Relaxed surfaces of RbNb3Mo2O14 (R-3m)

Miller indices refer to the conventional cell with roughly a = 5.6 Å, c = 36.8 Å. A slab's termination, or an adsorbate's site, needn't be the most stable one. Unless it was free, the lattice is the bulk crystal's, which may come from another functional.

A (0001) slab with OH added as an adsorbate (1 H, 4 Mo, 6 Nb, 29 O and 2 Rb atoms, net moment 1 μB), relaxed in r2SCAN with the first 29 atoms held:
42
Lattice="5.6454 0 0 0 9.7781 0 0 0 27.9563" pbc="T T F"
Rb 0 0.094 6.841
O 0 3.007 7.04
O 2.823 8.232 7.004
Mo 0 3.278 8.741
Mo 2.823 8.192 8.732
O 1.454 4.171 9.225
O 4.191 4.171 9.225
O 1.358 9.074 9.231
O 4.288 9.074 9.231
O 2.823 6.548 9.371
O 0 1.639 9.452
Nb 2.823 4.854 10.714
Nb 0 9.752 10.768
O 2.823 3.136 11.455
O 0 8.026 11.463
O 1.427 0.701 11.689
O 4.218 0.701 11.689
O 1.405 5.61 11.661
O 4.24 5.61 11.661
Nb 2.823 1.63 12.728
Nb 0 6.519 12.728
O 1.427 2.558 13.767
O 4.218 2.558 13.767
O 1.405 7.428 13.796
O 4.24 7.428 13.796
O 2.823 0.124 14.001
O 0 5.011 13.993
Nb 0 3.286 14.689
Nb 2.823 8.184 14.742
O 5.501 1.629 15.998
O 2.882 6.494 16.072
O 1.461 3.701 16.202
O 4.277 4.106 16.19
O 4.2 8.821 16.238
O 1.456 8.939 16.184
H 0.519 6.271 16.351
Mo 5.622 9.773 16.71
Mo 2.734 4.794 16.788
O 1.023 6.146 17.173
O 5.644 0.267 18.407
O 2.874 4.592 18.492
Rb 5.584 3.224 18.629

A (0001) slab with OH added as an adsorbate (1 H, 4 Mo, 6 Nb, 29 O and 2 Rb atoms, net moment 1 μB), relaxed in r2SCAN with the first 29 atoms held:
42
Lattice="5.6454 0 0 0 9.7781 0 0 0 27.9563" pbc="T T F"
Rb 0 0.094 6.841
O 0 3.007 7.04
O 2.823 8.232 7.004
Mo 0 3.278 8.741
Mo 2.823 8.192 8.732
O 1.454 4.171 9.225
O 4.191 4.171 9.225
O 1.358 9.074 9.231
O 4.288 9.074 9.231
O 2.823 6.548 9.371
O 0 1.639 9.452
Nb 2.823 4.854 10.714
Nb 0 9.752 10.768
O 2.823 3.136 11.455
O 0 8.026 11.463
O 1.427 0.701 11.689
O 4.218 0.701 11.689
O 1.405 5.61 11.661
O 4.24 5.61 11.661
Nb 2.823 1.63 12.728
Nb 0 6.519 12.728
O 1.427 2.558 13.767
O 4.218 2.558 13.767
O 1.405 7.428 13.796
O 4.24 7.428 13.796
O 2.823 0.124 14.001
O 0 5.011 13.993
Nb 0 3.286 14.689
Nb 2.823 8.184 14.742
O 0.083 1.614 16.001
O 2.866 6.431 16.03
O 4.273 3.964 16.226
O 1.217 4.112 16.223
O 1.462 8.822 16.233
O 4.188 8.899 16.223
H 3.026 1.975 16.597
Mo 0.023 9.748 16.715
Mo 2.747 4.834 16.77
O 3.135 2.506 17.403
O 0.038 0.207 18.412
O 2.696 5.024 18.471
Rb 0.054 3.099 18.667

A (0001) slab (4 Mo, 6 Nb, 28 O and 2 Rb atoms), relaxed in HSE06+D4 with the first 29 atoms held:
40
Lattice="5.6454 0 0 0 9.7781 0 0 0 27.9563" pbc="T T F"
Rb 0 0.094 6.841
O 0 3.007 7.04
O 2.823 8.232 7.004
Mo 0 3.278 8.741
Mo 2.823 8.192 8.732
O 1.454 4.171 9.225
O 4.191 4.171 9.225
O 1.358 9.074 9.231
O 4.288 9.074 9.231
O 2.823 6.548 9.371
O 0 1.639 9.452
Nb 2.823 4.854 10.714
Nb 0 9.752 10.768
O 2.823 3.136 11.455
O 0 8.026 11.463
O 1.427 0.701 11.689
O 4.218 0.701 11.689
O 1.405 5.61 11.661
O 4.24 5.61 11.661
Nb 2.823 1.63 12.728
Nb 0 6.519 12.728
O 1.427 2.558 13.767
O 4.218 2.558 13.767
O 1.405 7.428 13.796
O 4.24 7.428 13.796
O 2.823 0.124 14.001
O 0 5.011 13.993
Nb 0 3.286 14.689
Nb 2.823 8.184 14.742
O 0 1.62 15.989
O 2.823 6.487 16.065
O 1.365 3.972 16.202
O 4.28 3.972 16.202
O 1.446 8.877 16.205
O 4.199 8.877 16.205
Mo 2.823 4.85 16.688
Mo 0 9.763 16.68
O 0 0.247 18.368
O 2.823 4.817 18.401
Rb 0 3.163 18.584
